Relaxed structures from a DFT study of gaseous In(allyl)Me2; name: (allyl)dimethylindium

They can include metastable forms and fragments. An ion may have rearranged or come apart. Learned potentials proposed many of the starting structures.

The neutral form of In(allyl)Me2 (5 C, 11 H and 1 In atoms, singlet), relaxed in ωB97X-D3(BJ):
17
pbc="F F F"
In -0.447 0.052 -0.733
C 1.662 0.497 -0.381
C 1.679 -0.267 0.899
C 1.104 0.118 2.055
H 2.381 0.119 -1.118
H 1.79 1.579 -0.237
H 2.103 -1.28 0.856
H 0.66 1.115 2.168
H 1.104 -0.531 2.935
C -1.804 1.623 -0.189
H -2.759 1.229 0.19
H -1.356 2.271 0.579
H -2.021 2.246 -1.072
C -0.963 -1.923 -1.393
H -0.325 -2.667 -0.892
H -0.791 -2.014 -2.477
H -2.016 -2.168 -1.189

The cation of In(allyl)Me2 (5 C, 11 H and 1 In atoms, charge +1, doublet), relaxed in ωB97X-D3(BJ):
17
pbc="F F F"
In -0.983 -0.171 -0.378
C 1.75 0.719 -0.572
C 1.6 -0.216 0.457
C 0.987 0.058 1.683
H 2.241 0.447 -1.511
H 1.475 1.769 -0.426
H 1.956 -1.238 0.278
H 0.669 1.075 1.94
H 0.902 -0.713 2.454
C -1.73 1.728 0.083
H -2.525 1.995 -0.628
H -2.154 1.712 1.099
H -0.933 2.481 0.036
C -0.837 -2.148 -1.042
H -0.575 -2.799 -0.195
H -0.051 -2.219 -1.807
H -1.792 -2.481 -1.472

The anion of In(allyl)Me2 (5 C, 11 H and 1 In atoms, charge -1, doublet), relaxed in ωB97X-D3(BJ):
17
pbc="F F F"
In -1.431 0.358 -0.372
C 2.2 -0.922 -0.291
C 0.966 -1.441 -0.103
C -0.176 -1.425 -1.025
H 2.485 -0.458 -1.243
H 2.945 -0.916 0.513
H 0.758 -1.868 0.891
H 0.113 -1.263 -2.076
H -0.811 -2.319 -0.936
C -1.654 0.194 1.833
H -0.663 0.301 2.312
H -2.074 -0.784 2.126
H -2.315 0.982 2.234
C -0.249 2.157 -0.901
H 0.79 2.011 -0.553
H -0.227 2.33 -1.991
H -0.655 3.062 -0.416
